Relaxed structures from a DFT study of these cases:
- interstitial B in WSi2 (I4/mmm)
- off-center B on W's site in WSi2 (I4/mmm)
- B on Si's site in WSi2 (I4/mmm)

They can include metastable forms and reference structures, such as a clean host or a free molecule. Learned potentials proposed many of the starting structures, and made any amorphous part.

A periodic cell (BSi150W75), relaxed in r2SCAN:
226
Lattice="-16.0581 0 0 0 16.0581 0 8.029 8.029 -11.7061" pbc="T T T"
W -4.801 8.044 -11.702
W 4.801 8.044 -11.702
W -4.811 11.244 -11.703
W -1.602 11.245 -11.704
W 1.602 11.245 -11.704
W 4.811 11.244 -11.703
W -4.815 14.452 -11.704
W -1.603 14.452 -11.702
W 1.603 14.452 -11.702
W 4.815 14.452 -11.704
W -4.811 17.66 -11.703
W -1.602 17.659 -11.704
W 1.602 17.659 -11.704
W 4.811 17.66 -11.703
W -4.801 20.861 -11.702
W 4.801 20.861 -11.702
Si -6.424 9.634 -10.419
Si 0 9.64 -10.416
Si 6.424 9.634 -10.419
Si -3.194 9.652 -10.41
Si 3.194 9.652 -10.41
Si -6.421 12.849 -10.415
Si 0 12.85 -10.413
Si 6.421 12.849 -10.415
Si -3.208 12.85 -10.413
Si 3.208 12.85 -10.413
Si -6.421 16.055 -10.415
Si -3.208 16.054 -10.413
Si 0 16.055 -10.413
Si 3.208 16.054 -10.413
Si 6.421 16.055 -10.415
Si -6.424 19.27 -10.419
Si -3.194 19.253 -10.41
Si 0 19.265 -10.416
Si 3.194 19.253 -10.41
Si 6.424 19.27 -10.419
Si -6.41 22.481 -10.409
Si -3.195 22.481 -10.411
Si 0 22.481 -10.418
Si 3.195 22.481 -10.411
Si 6.41 22.481 -10.409
Si -8.029 8.035 -9.101
Si -4.81 8.034 -9.091
Si -1.603 8.03 -9.091
Si 1.603 8.03 -9.091
Si 4.81 8.034 -9.091
Si -8.029 11.244 -9.093
Si -4.817 11.242 -9.091
Si -1.603 11.245 -9.089
Si 1.603 11.245 -9.089
Si 4.817 11.242 -9.091
Si -8.029 14.452 -9.092
Si -4.816 14.452 -9.09
Si -1.605 14.452 -9.088
Si 1.605 14.452 -9.088
Si 4.816 14.452 -9.09
Si -8.029 17.66 -9.093
Si -4.817 17.662 -9.091
Si -1.603 17.66 -9.089
Si 1.603 17.66 -9.089
Si 4.817 17.662 -9.091
Si -8.029 20.869 -9.101
Si -4.81 20.87 -9.091
Si -1.603 20.875 -9.091
Si 1.603 20.875 -9.091
Si 4.81 20.87 -9.091
W -9.632 6.423 -7.819
W -6.426 6.423 -7.819
W -3.213 6.423 -7.807
W 0 6.423 -7.804
W 3.213 6.423 -7.807
W -9.633 9.632 -7.811
W -6.425 9.632 -7.811
W -3.211 9.634 -7.804
W 0 9.636 -7.801
W 3.211 9.634 -7.804
W -9.635 12.846 -7.804
W -6.423 12.846 -7.804
W -3.208 12.848 -7.797
W 0 12.85 -7.789
W 3.208 12.848 -7.797
W -9.635 16.059 -7.804
W -6.423 16.059 -7.804
W -3.208 16.057 -7.797
W 0 16.055 -7.789
W 3.208 16.057 -7.797
W -9.633 19.273 -7.811
W -6.425 19.273 -7.811
W -3.211 19.27 -7.804
W 0 19.268 -7.801
W 3.211 19.27 -7.804
Si -11.236 4.821 -6.519
Si -8.029 4.819 -6.52
Si -4.822 4.821 -6.519
Si -1.607 4.821 -6.517
Si 1.607 4.821 -6.517
Si -11.236 8.026 -6.519
Si -8.029 8.028 -6.52
Si -4.822 8.026 -6.519
Si -1.607 8.026 -6.517
Si 1.607 8.026 -6.517
Si -11.239 11.241 -6.517
Si -8.029 11.24 -6.518
Si -4.819 11.241 -6.517
Si -1.611 11.233 -6.518
Si 1.611 11.233 -6.518
Si -11.237 14.452 -6.515
Si -8.029 14.452 -6.516
Si -4.821 14.452 -6.515
Si -1.612 14.452 -6.507
Si 1.612 14.452 -6.507
Si -11.239 17.664 -6.517
Si -8.029 17.665 -6.518
Si -4.819 17.664 -6.517
Si -1.611 17.671 -6.518
Si 1.611 17.671 -6.518
Si -9.632 6.423 -5.196
Si -6.426 6.423 -5.196
Si -3.216 6.423 -5.192
Si 0 6.423 -5.191
Si 3.216 6.423 -5.192
Si -9.631 9.631 -5.196
Si -6.427 9.631 -5.196
Si -3.228 9.617 -5.198
Si 0 9.618 -5.197
Si 3.228 9.617 -5.198
Si -9.632 12.844 -5.193
Si -6.426 12.844 -5.193
Si -3.211 12.847 -5.189
Si 0 12.834 -5.199
Si 3.211 12.847 -5.189
Si -9.632 16.06 -5.193
Si -6.426 16.06 -5.193
Si -3.211 16.058 -5.189
Si 0 16.071 -5.199
Si 3.211 16.058 -5.189
Si -9.631 19.274 -5.196
Si -6.427 19.274 -5.196
Si -3.228 19.288 -5.198
Si 0 19.286 -5.197
Si 3.228 19.288 -5.198
W -11.236 4.821 -3.904
W -8.029 4.82 -3.906
W -4.822 4.821 -3.904
W -1.609 4.819 -3.902
W 1.609 4.819 -3.902
W -11.236 8.025 -3.904
W -8.029 8.027 -3.906
W -4.822 8.025 -3.904
W -1.609 8.027 -3.902
W 1.609 8.027 -3.902
W -11.237 11.234 -3.905
W -8.029 11.238 -3.904
W -4.821 11.234 -3.905
W -1.62 11.224 -3.906
W 1.62 11.224 -3.906
W -11.245 14.452 -3.901
W -8.029 14.452 -3.903
W -4.813 14.452 -3.901
W -1.583 14.452 -3.856
W 1.583 14.452 -3.856
W -11.237 17.67 -3.905
W -8.029 17.667 -3.904
W -4.821 17.67 -3.905
W -1.62 17.681 -3.906
W 1.62 17.681 -3.906
Si 0 12.587 -2.657
Si 0 16.318 -2.657
Si -12.834 3.227 -2.613
Si -9.63 3.218 -2.615
Si -6.428 3.218 -2.615
Si -3.224 3.227 -2.613
Si 0 3.246 -2.613
Si -12.841 6.423 -2.613
Si -9.631 6.423 -2.614
Si -6.427 6.423 -2.614
Si -3.217 6.423 -2.613
Si 0 6.423 -2.612
Si -12.834 9.62 -2.613
Si -9.63 9.629 -2.615
Si -6.428 9.629 -2.615
Si -3.224 9.62 -2.613
Si 0 9.601 -2.613
Si -12.817 12.818 -2.625
Si -9.628 12.841 -2.617
Si -6.43 12.841 -2.617
Si -3.241 12.818 -2.625
Si -12.817 16.086 -2.625
Si -9.628 16.064 -2.617
Si -6.43 16.064 -2.617
Si -3.241 16.086 -2.625
B 0 14.452 -1.951
Si -14.424 1.635 -1.277
Si -11.225 1.618 -1.289
Si -8.029 1.611 -1.289
Si -4.833 1.618 -1.289
Si -1.634 1.635 -1.277
Si -14.446 4.824 -1.285
Si -11.234 4.822 -1.287
Si -8.029 4.821 -1.288
Si -4.824 4.822 -1.287
Si -1.612 4.824 -1.285
Si -14.446 8.022 -1.285
Si -11.234 8.024 -1.287
Si -8.029 8.025 -1.288
Si -4.824 8.024 -1.287
Si -1.612 8.022 -1.285
Si -14.424 11.211 -1.277
Si -11.225 11.228 -1.289
Si -8.029 11.235 -1.289
Si -4.833 11.228 -1.289
Si -1.634 11.211 -1.277
Si -11.206 14.452 -1.289
Si -8.029 14.452 -1.29
Si -4.852 14.452 -1.289
Si -14.192 14.452 -1.245
Si -1.866 14.452 -1.245
W -9.633 0.003 0
W -6.425 0.003 0
W 0 3.207 -0.001
W 0 6.423 0.001
W 0 9.64 -0.001
W -9.633 12.843 0
W -6.425 12.843 0
W 0 12.869 -0.046
W 0 16.035 -0.046

A periodic cell (BSi150W74), relaxed in r2SCAN:
225
Lattice="-16.0581 0 0 0 16.0581 0 8.029 8.029 -11.7061" pbc="T T T"
W -4.804 11.239 -11.704
W 4.804 11.239 -11.704
W 8.029 11.218 -11.704
W -8.029 14.431 -11.7
B -8.029 9.072 -10.922
Si -6.401 22.457 -10.47
Si 6.401 22.457 -10.47
Si -6.242 9.643 -10.375
Si -3.189 9.639 -10.414
Si 0 9.633 -10.419
Si 3.189 9.639 -10.414
Si 6.242 9.643 -10.375
Si -6.405 12.845 -10.411
Si 6.405 12.845 -10.411
Si -3.201 12.852 -10.418
Si 0 12.851 -10.417
Si 3.201 12.852 -10.418
Si -6.421 16.057 -10.418
Si -3.21 16.059 -10.418
Si 0 16.06 -10.415
Si 3.21 16.059 -10.418
Si 6.421 16.057 -10.418
Si -6.411 19.268 -10.418
Si -3.21 19.268 -10.419
Si 0 19.266 -10.417
Si 3.21 19.268 -10.419
Si 6.411 19.268 -10.418
Si -3.2 22.461 -10.412
Si 0 22.475 -10.418
Si 3.2 22.461 -10.412
Si -4.789 8.019 -9.097
Si -1.6 8.025 -9.09
Si 1.6 8.025 -9.09
Si 4.789 8.019 -9.097
Si -8.029 8.084 -9.096
Si -1.599 11.245 -9.091
Si 1.599 11.245 -9.091
Si -8.029 11.272 -9.06
Si -4.794 11.268 -9.075
Si 4.794 11.268 -9.075
Si -8.029 14.455 -9.089
Si -4.813 14.458 -9.092
Si -1.603 14.456 -9.09
Si 1.603 14.456 -9.09
Si 4.813 14.458 -9.092
Si -8.029 17.667 -9.094
Si -4.815 17.664 -9.093
Si -1.606 17.664 -9.09
Si 1.606 17.664 -9.09
Si 4.815 17.664 -9.093
Si -8.029 20.876 -9.108
Si -4.823 20.881 -9.103
Si -1.602 20.869 -9.091
Si 1.602 20.869 -9.091
Si 4.823 20.881 -9.103
W -9.62 6.448 -7.847
W -6.438 6.448 -7.847
W -3.209 6.419 -7.801
W 0 6.421 -7.803
W 3.209 6.419 -7.801
W -3.204 9.637 -7.802
W 0 9.635 -7.804
W 3.204 9.637 -7.802
W -9.661 9.655 -7.793
W -6.398 9.655 -7.793
W -9.64 12.851 -7.799
W -6.418 12.851 -7.799
W -3.206 12.851 -7.8
W 0 12.85 -7.8
W 3.206 12.851 -7.8
W -9.635 16.061 -7.805
W -6.423 16.061 -7.805
W -3.21 16.059 -7.802
W 0 16.059 -7.794
W 3.21 16.059 -7.802
W -9.636 19.275 -7.807
W -6.422 19.275 -7.807
W -3.212 19.27 -7.804
W 0 19.266 -7.8
W 3.212 19.27 -7.804
Si -11.241 4.82 -6.522
Si -8.029 4.825 -6.531
Si -4.817 4.82 -6.522
Si -1.605 4.814 -6.512
Si 1.605 4.814 -6.512
Si -11.25 8.033 -6.516
Si -4.808 8.033 -6.516
Si -1.603 8.028 -6.513
Si 1.603 8.028 -6.513
Si -8.029 8.057 -6.516
Si -11.25 11.245 -6.503
Si -8.029 11.243 -6.504
Si -4.808 11.245 -6.503
Si -1.603 11.242 -6.512
Si 1.603 11.242 -6.512
Si -11.244 14.457 -6.513
Si -8.029 14.458 -6.512
Si -4.814 14.457 -6.513
Si -1.604 14.455 -6.507
Si 1.604 14.455 -6.507
Si -11.24 17.666 -6.517
Si -8.029 17.667 -6.518
Si -4.818 17.666 -6.517
Si -1.608 17.665 -6.509
Si 1.608 17.665 -6.509
Si -9.635 6.428 -5.204
Si -6.423 6.428 -5.204
Si -3.209 6.42 -5.19
Si 0 6.42 -5.188
Si 3.209 6.42 -5.19
Si -9.641 9.642 -5.188
Si -6.417 9.642 -5.188
Si -3.208 9.635 -5.188
Si 0 9.634 -5.189
Si 3.208 9.635 -5.188
Si -9.636 12.848 -5.188
Si -6.422 12.848 -5.188
Si -3.208 12.85 -5.186
Si 0 12.844 -5.188
Si 3.208 12.85 -5.186
Si -9.634 16.059 -5.193
Si -6.424 16.059 -5.193
Si -3.216 16.059 -5.19
Si 0 16.056 -5.174
Si 3.216 16.059 -5.19
Si -9.633 19.273 -5.196
Si -6.425 19.273 -5.196
Si -3.213 19.269 -5.191
Si 0 19.268 -5.186
Si 3.213 19.269 -5.191
W -11.239 4.818 -3.905
W -8.029 4.825 -3.913
W -4.819 4.818 -3.905
W -1.608 4.813 -3.9
W 1.608 4.813 -3.9
W -11.241 8.027 -3.906
W -8.029 8.03 -3.91
W -4.817 8.027 -3.906
W -1.605 8.025 -3.9
W 1.605 8.025 -3.9
W -11.244 11.242 -3.899
W -8.029 11.243 -3.9
W -4.814 11.242 -3.899
W -1.606 11.239 -3.903
W 1.606 11.239 -3.903
W -11.237 14.45 -3.906
W -8.029 14.453 -3.903
W -4.821 14.45 -3.906
W -1.605 14.455 -3.893
W 1.605 14.455 -3.893
W -11.236 17.667 -3.908
W -8.029 17.668 -3.904
W -4.822 17.667 -3.908
W -1.606 17.656 -3.886
W 1.606 17.656 -3.886
Si -12.85 3.201 -2.61
Si -9.631 3.215 -2.618
Si -6.427 3.215 -2.618
Si -3.208 3.201 -2.61
Si 0 3.214 -2.607
Si -12.847 6.42 -2.613
Si -9.634 6.427 -2.618
Si -6.424 6.427 -2.618
Si -3.212 6.42 -2.613
Si 0 6.418 -2.611
Si -12.846 9.632 -2.613
Si -9.635 9.634 -2.614
Si -6.423 9.634 -2.614
Si -3.212 9.632 -2.613
Si 0 9.634 -2.613
Si -9.633 12.842 -2.613
Si -6.425 12.842 -2.613
Si 0 12.844 -2.609
Si -12.862 12.862 -2.603
Si -3.196 12.862 -2.603
Si -12.828 16.047 -2.615
Si -3.23 16.047 -2.615
Si 0 16.045 -2.587
Si -9.633 16.057 -2.616
Si -6.425 16.057 -2.616
Si -14.444 1.55 -1.264
Si -11.229 1.612 -1.3
Si -8.029 1.606 -1.291
Si -4.83 1.612 -1.3
Si -1.614 1.55 -1.264
Si -14.447 4.801 -1.285
Si -11.231 4.823 -1.294
Si -8.029 4.822 -1.293
Si -4.827 4.823 -1.294
Si -1.612 4.801 -1.285
Si -14.45 8.025 -1.287
Si -11.239 8.028 -1.29
Si -8.029 8.03 -1.291
Si -4.819 8.028 -1.29
Si -1.608 8.025 -1.287
Si -14.44 11.243 -1.295
Si -11.236 11.234 -1.291
Si -8.029 11.237 -1.289
Si -4.822 11.234 -1.291
Si -1.618 11.243 -1.295
Si -11.232 14.435 -1.297
Si -8.029 14.448 -1.29
Si -4.826 14.435 -1.297
Si -14.492 14.502 -1.247
Si -1.566 14.502 -1.247
W -9.631 3.215 -0.001
W -6.427 3.215 -0.001
W -12.844 6.418 0
W -9.633 6.425 -0.001
W -6.425 6.425 -0.001
W -3.214 6.418 0
W -12.846 9.626 -0.001
W -9.634 9.633 0
W -6.424 9.633 0
W -3.212 9.626 -0.001
W 0 9.646 0.001
W -12.829 12.828 -0.002
W -9.63 12.844 -0.001
W -6.429 12.844 -0.001
W -3.229 12.828 -0.002
W 0 12.853 -0.003
W -12.806 16.039 -0.008
W -3.252 16.039 -0.008
W -9.642 16.056 -0.001
W -6.416 16.056 -0.001

A periodic cell (BSi150W74), relaxed in r2SCAN:
225
Lattice="-16.0581 0 0 0 16.0581 0 8.029 8.029 -11.7061" pbc="T T T"
Si -6.386 9.623 -10.454
Si 6.386 9.623 -10.454
Si -6.436 22.479 -10.468
Si 6.436 22.479 -10.468
Si -3.204 9.641 -10.414
Si 0 9.633 -10.418
Si 3.204 9.641 -10.414
Si -6.398 12.872 -10.411
Si -3.199 12.855 -10.413
Si 0 12.851 -10.414
Si 3.199 12.855 -10.413
Si 6.398 12.872 -10.411
Si -6.416 16.064 -10.416
Si -3.203 16.062 -10.413
Si 0 16.059 -10.412
Si 3.203 16.062 -10.413
Si 6.416 16.064 -10.416
Si -6.41 19.262 -10.413
Si -3.206 19.263 -10.414
Si 0 19.265 -10.414
Si 3.206 19.263 -10.414
Si 6.41 19.262 -10.413
Si -3.204 22.456 -10.411
Si 0 22.474 -10.417
Si 3.204 22.456 -10.411
Si -8.029 8.017 -9.158
Si -4.8 8.016 -9.106
Si -1.605 8.025 -9.092
Si 1.605 8.025 -9.092
Si 4.8 8.016 -9.106
Si -4.812 11.249 -9.098
Si -1.602 11.242 -9.092
Si 1.602 11.242 -9.092
Si 4.812 11.249 -9.098
Si -8.029 11.289 -9.097
Si -8.029 14.463 -9.092
Si -4.807 14.461 -9.089
Si -1.603 14.455 -9.085
Si 1.603 14.455 -9.085
Si 4.807 14.461 -9.089
Si -8.029 17.663 -9.091
Si -4.811 17.662 -9.09
Si -1.603 17.663 -9.085
Si 1.603 17.663 -9.085
Si 4.811 17.662 -9.09
Si -8.029 20.864 -9.101
Si -4.829 20.881 -9.104
Si -1.603 20.868 -9.089
Si 1.603 20.868 -9.089
Si 4.829 20.881 -9.104
W -9.631 6.42 -7.826
W -6.427 6.42 -7.826
W -3.209 6.418 -7.802
W 0 6.421 -7.803
W 3.209 6.418 -7.802
W -9.625 9.631 -7.848
W -6.433 9.631 -7.848
W -3.212 9.637 -7.805
W 0 9.635 -7.806
W 3.212 9.637 -7.805
W -3.21 12.847 -7.802
W 0 12.849 -7.796
W 3.21 12.847 -7.802
W -9.639 12.85 -7.805
W -6.419 12.85 -7.805
W -9.638 16.059 -7.802
W -6.42 16.059 -7.802
W -3.206 16.059 -7.795
W 0 16.06 -7.785
W 3.206 16.059 -7.795
W -9.638 19.262 -7.802
W -6.42 19.262 -7.802
W -3.208 19.266 -7.798
W 0 19.265 -7.793
W 3.208 19.266 -7.798
Si -11.238 4.816 -6.519
Si -8.029 4.809 -6.523
Si -4.82 4.816 -6.519
Si -1.606 4.816 -6.512
Si 1.606 4.816 -6.512
Si -11.237 8.031 -6.528
Si -8.029 8.028 -6.547
Si -4.821 8.031 -6.528
Si -1.606 8.028 -6.517
Si 1.606 8.028 -6.517
Si -11.239 11.238 -6.521
Si -8.029 11.245 -6.526
Si -4.819 11.238 -6.521
Si -1.607 11.238 -6.514
Si 1.607 11.238 -6.514
Si -11.245 14.453 -6.512
Si -8.029 14.455 -6.514
Si -4.814 14.453 -6.512
Si -1.605 14.451 -6.499
Si 1.605 14.451 -6.499
Si -11.244 17.663 -6.511
Si -8.029 17.663 -6.514
Si -4.815 17.663 -6.511
Si -1.606 17.664 -6.499
Si 1.606 17.664 -6.499
Si -9.634 6.422 -5.207
Si -6.424 6.422 -5.207
Si -3.216 6.424 -5.195
Si 0 6.426 -5.192
Si 3.216 6.424 -5.195
Si -9.635 9.635 -5.207
Si -6.424 9.635 -5.207
Si -3.214 9.634 -5.195
Si 0 9.634 -5.193
Si 3.214 9.634 -5.195
Si -9.635 12.845 -5.194
Si -6.423 12.845 -5.194
Si -3.209 12.845 -5.187
Si 0 12.838 -5.183
Si 3.209 12.845 -5.187
Si -9.636 16.057 -5.189
Si -6.423 16.057 -5.189
Si -3.208 16.06 -5.178
Si 0 16.057 -5.159
Si 3.208 16.06 -5.178
Si -9.636 19.267 -5.192
Si -6.422 19.267 -5.192
Si -3.21 19.267 -5.185
Si 0 19.274 -5.18
Si 3.21 19.267 -5.185
W -11.239 4.818 -3.904
W -8.029 4.82 -3.91
W -4.819 4.818 -3.904
W -1.61 4.821 -3.902
W 1.61 4.821 -3.902
W -11.235 8.03 -3.911
W -8.029 8.031 -3.921
W -4.823 8.03 -3.911
W -1.609 8.03 -3.904
W 1.609 8.03 -3.904
W -11.237 11.237 -3.908
W -8.029 11.236 -3.913
W -4.821 11.237 -3.908
W -1.609 11.233 -3.904
W 1.609 11.233 -3.904
W -11.238 14.447 -3.904
W -8.029 14.45 -3.903
W -4.82 14.447 -3.904
W -1.602 14.449 -3.88
W 1.602 14.449 -3.88
W -11.241 17.666 -3.901
W -8.029 17.664 -3.9
W -4.817 17.666 -3.901
W -1.596 17.66 -3.858
W 1.596 17.66 -3.858
Si -12.841 3.22 -2.608
Si -9.631 3.213 -2.614
Si -6.427 3.213 -2.614
Si -3.217 3.22 -2.608
Si 0 3.26 -2.609
Si -12.837 6.432 -2.617
Si -9.632 6.426 -2.621
Si -6.427 6.426 -2.621
Si -3.222 6.432 -2.617
Si 0 6.434 -2.615
Si -12.84 9.633 -2.616
Si -9.632 9.634 -2.621
Si -6.426 9.634 -2.621
Si -3.218 9.633 -2.616
Si 0 9.634 -2.615
Si -9.632 12.839 -2.617
Si -6.426 12.839 -2.617
Si 0 12.834 -2.605
Si -12.858 12.852 -2.603
Si -3.2 12.852 -2.603
Si -12.829 16.045 -2.6
Si -3.229 16.045 -2.6
Si -9.634 16.054 -2.614
Si -6.424 16.054 -2.614
Si 0 16.046 -2.549
Si -14.415 1.594 -1.252
Si -11.233 1.612 -1.292
Si -8.029 1.604 -1.288
Si -4.825 1.612 -1.292
Si -1.643 1.594 -1.252
Si -14.427 4.843 -1.295
Si -11.228 4.826 -1.293
Si -8.029 4.822 -1.292
Si -4.83 4.826 -1.293
Si -1.631 4.843 -1.295
Si -14.446 8.035 -1.29
Si -11.232 8.033 -1.293
Si -8.029 8.03 -1.294
Si -4.826 8.033 -1.293
Si -1.613 8.035 -1.29
Si -14.439 11.233 -1.294
Si -11.235 11.234 -1.292
Si -8.029 11.235 -1.292
Si -4.823 11.234 -1.292
Si -1.619 11.233 -1.294
Si -11.233 14.427 -1.295
Si -8.029 14.445 -1.289
Si -4.825 14.427 -1.295
Si -14.465 14.45 -1.238
Si -1.593 14.45 -1.238
B 0 1.103 0
W -12.835 3.221 0
W -9.632 3.217 0
W -6.426 3.217 0
W -3.223 3.221 0
W 0 3.317 0
W -12.837 6.426 0
W -9.631 6.427 0
W -6.428 6.427 0
W -3.221 6.426 0
W 0 6.432 0
W -12.841 9.624 0
W -9.631 9.633 0
W -6.427 9.633 0
W -3.217 9.624 0
W 0 9.642 0
W -12.826 12.816 0
W -9.628 12.841 0
W -6.43 12.841 0
W -3.232 12.816 0
W 0 12.826 0
W -12.802 16.032 0
W -3.256 16.032 0
W -9.644 16.055 0
W -6.414 16.055 0

A periodic cell (BSi149W75), relaxed in r2SCAN:
225
Lattice="-16.0581 0 0 0 16.0581 0 8.029 8.029 -11.7061" pbc="T T T"
Si 6.423 22.481 -10.462
Si -6.433 9.625 -10.421
Si -3.213 9.634 -10.417
Si 0.002 9.634 -10.417
Si 3.221 9.625 -10.421
Si 6.423 9.628 -10.422
Si -6.424 12.845 -10.417
Si -3.213 12.845 -10.417
Si 0.001 12.845 -10.417
Si 3.212 12.845 -10.417
Si 6.423 12.845 -10.417
Si -6.424 16.06 -10.417
Si -3.213 16.059 -10.417
Si 0.001 16.059 -10.417
Si 3.212 16.06 -10.417
Si 6.423 16.06 -10.417
Si -6.433 19.279 -10.421
Si -3.213 19.271 -10.417
Si 0.002 19.271 -10.417
Si 3.221 19.279 -10.421
Si 6.423 19.277 -10.422
Si -6.431 22.481 -10.422
Si -3.213 22.481 -10.417
Si 0.002 22.481 -10.417
Si 3.219 22.481 -10.422
Si -8.035 8.023 -9.101
Si -4.82 8.029 -9.094
Si -1.606 8.029 -9.093
Si 1.608 8.029 -9.094
Si 4.824 8.023 -9.101
Si -8.03 11.238 -9.094
Si -4.82 11.239 -9.094
Si -1.606 11.241 -9.093
Si 1.608 11.239 -9.094
Si 4.818 11.238 -9.094
Si -8.029 14.452 -9.093
Si -4.817 14.452 -9.093
Si -1.606 14.452 -9.092
Si 1.605 14.452 -9.093
Si 4.817 14.452 -9.093
Si -8.03 17.666 -9.094
Si -4.82 17.666 -9.094
Si -1.606 17.664 -9.093
Si 1.608 17.666 -9.094
Si 4.818 17.666 -9.094
Si -8.035 20.882 -9.101
Si -4.82 20.876 -9.094
Si -1.606 20.875 -9.093
Si 1.608 20.876 -9.094
Si 4.824 20.882 -9.101
W -9.635 6.423 -7.801
W -6.424 6.423 -7.805
W -3.212 6.423 -7.804
W 0 6.423 -7.804
W 3.212 6.423 -7.805
W -9.635 9.634 -7.805
W -6.424 9.634 -7.805
W -3.212 9.635 -7.804
W 0 9.635 -7.804
W 3.213 9.634 -7.805
W -9.635 12.846 -7.804
W -6.423 12.846 -7.804
W -3.212 12.846 -7.805
W 0 12.846 -7.805
W 3.212 12.846 -7.804
W -9.635 16.058 -7.804
W -6.423 16.058 -7.804
W -3.212 16.059 -7.805
W 0 16.059 -7.805
W 3.212 16.058 -7.804
W -9.635 19.27 -7.805
W -6.424 19.271 -7.805
W -3.212 19.27 -7.804
W 0 19.27 -7.804
W 3.213 19.271 -7.805
Si -11.241 4.817 -6.516
Si -8.029 4.817 -6.516
Si -4.818 4.817 -6.515
Si -1.606 4.817 -6.514
Si 1.606 4.817 -6.515
Si -11.241 8.029 -6.516
Si -8.029 8.029 -6.516
Si -4.818 8.03 -6.515
Si -1.606 8.03 -6.514
Si 1.606 8.03 -6.515
Si -11.241 11.24 -6.515
Si -8.029 11.24 -6.515
Si -4.816 11.242 -6.513
Si -1.606 11.244 -6.513
Si 1.605 11.242 -6.513
Si -11.242 14.452 -6.514
Si -8.028 14.452 -6.514
Si -4.814 14.452 -6.513
Si -1.606 14.452 -6.506
Si 1.603 14.452 -6.513
Si -11.241 17.664 -6.515
Si -8.029 17.664 -6.515
Si -4.816 17.663 -6.513
Si -1.606 17.661 -6.513
Si 1.605 17.663 -6.513
Si -9.635 6.423 -5.192
Si -6.423 6.423 -5.191
Si -3.211 6.423 -5.191
Si -0.001 6.423 -5.191
Si 3.211 6.423 -5.191
Si -9.635 9.636 -5.191
Si -6.418 9.64 -5.189
Si -3.21 9.639 -5.189
Si -0.001 9.639 -5.189
Si 3.207 9.64 -5.189
Si -9.635 12.847 -5.191
Si -6.419 12.848 -5.189
Si -3.21 12.848 -5.183
Si -0.001 12.848 -5.183
Si 3.207 12.848 -5.189
Si -9.635 16.057 -5.191
Si -6.419 16.057 -5.189
Si -3.21 16.057 -5.183
Si -0.001 16.057 -5.183
Si 3.207 16.057 -5.189
Si -9.635 19.269 -5.191
Si -6.418 19.265 -5.189
Si -3.21 19.265 -5.189
Si -0.001 19.265 -5.189
Si 3.207 19.265 -5.189
W -11.242 4.816 -3.902
W -8.028 4.816 -3.902
W -4.816 4.817 -3.902
W -1.606 4.817 -3.902
W 1.604 4.817 -3.902
W -11.242 8.03 -3.902
W -8.028 8.03 -3.902
W -4.816 8.03 -3.902
W -1.606 8.03 -3.902
W 1.604 8.03 -3.902
W -11.241 11.242 -3.902
W -8.028 11.242 -3.902
W -4.813 11.245 -3.899
W -1.606 11.243 -3.9
W 1.601 11.245 -3.899
W -11.241 14.452 -3.902
W -8.028 14.452 -3.902
W -4.815 14.452 -3.9
W -1.606 14.452 -3.91
W 1.603 14.452 -3.9
W -11.241 17.662 -3.902
W -8.028 17.662 -3.902
W -4.813 17.659 -3.899
W -1.606 17.661 -3.9
W 1.601 17.659 -3.899
Si -12.851 3.208 -2.612
Si -9.635 3.21 -2.613
Si -6.419 3.208 -2.612
Si -3.209 3.202 -2.612
Si -0.002 3.202 -2.612
Si -12.848 6.423 -2.613
Si -9.635 6.423 -2.613
Si -6.422 6.423 -2.613
Si -3.211 6.423 -2.613
Si -0.001 6.423 -2.613
Si -12.851 9.639 -2.612
Si -9.635 9.636 -2.613
Si -6.419 9.639 -2.612
Si -3.209 9.644 -2.612
Si -0.002 9.644 -2.612
Si -12.856 12.849 -2.612
Si -9.635 12.847 -2.613
Si -6.414 12.849 -2.612
Si -3.156 12.902 -2.581
Si -0.056 12.902 -2.581
Si -3.156 16.003 -2.581
Si -0.056 16.003 -2.581
Si -12.856 16.056 -2.612
Si -9.635 16.057 -2.613
Si -6.414 16.056 -2.612
Si -14.465 1.593 -1.292
Si -11.243 1.604 -1.29
Si -8.026 1.604 -1.29
Si -4.805 1.593 -1.292
Si -1.606 1.594 -1.291
Si -14.454 4.815 -1.29
Si -11.242 4.816 -1.289
Si -8.028 4.816 -1.289
Si -4.815 4.815 -1.29
Si -1.606 4.815 -1.29
Si -14.454 8.032 -1.29
Si -11.242 8.031 -1.289
Si -8.028 8.031 -1.289
Si -4.815 8.032 -1.29
Si -1.606 8.031 -1.29
Si -11.243 11.243 -1.29
Si -8.026 11.243 -1.29
Si -14.465 11.253 -1.292
Si -4.805 11.253 -1.292
Si -1.606 11.252 -1.291
Si -14.464 14.452 -1.291
Si -11.243 14.452 -1.29
Si -8.027 14.452 -1.29
Si -4.806 14.452 -1.291
B -1.606 14.452 -1.134
W -12.849 -0.001 0
W -9.635 -0.001 0
W -6.421 -0.001 0
W -12.849 3.209 -0.001
W -9.635 3.21 0
W -6.421 3.209 -0.001
W -3.21 3.209 0
W -0.001 3.209 0
W -12.848 6.423 0
W -9.635 6.423 -0.001
W -6.422 6.423 0
W -3.211 6.423 0
W -0.001 6.423 0
W -12.849 9.638 -0.001
W -9.635 9.636 0
W -6.421 9.638 -0.001
W -3.21 9.637 0
W -0.001 9.637 0
W -12.849 12.848 0
W -9.635 12.847 0
W -6.421 12.848 0
W -3.195 12.863 -0.012
W -0.017 12.863 -0.012
W -3.195 16.041 -0.012
W -0.017 16.041 -0.012
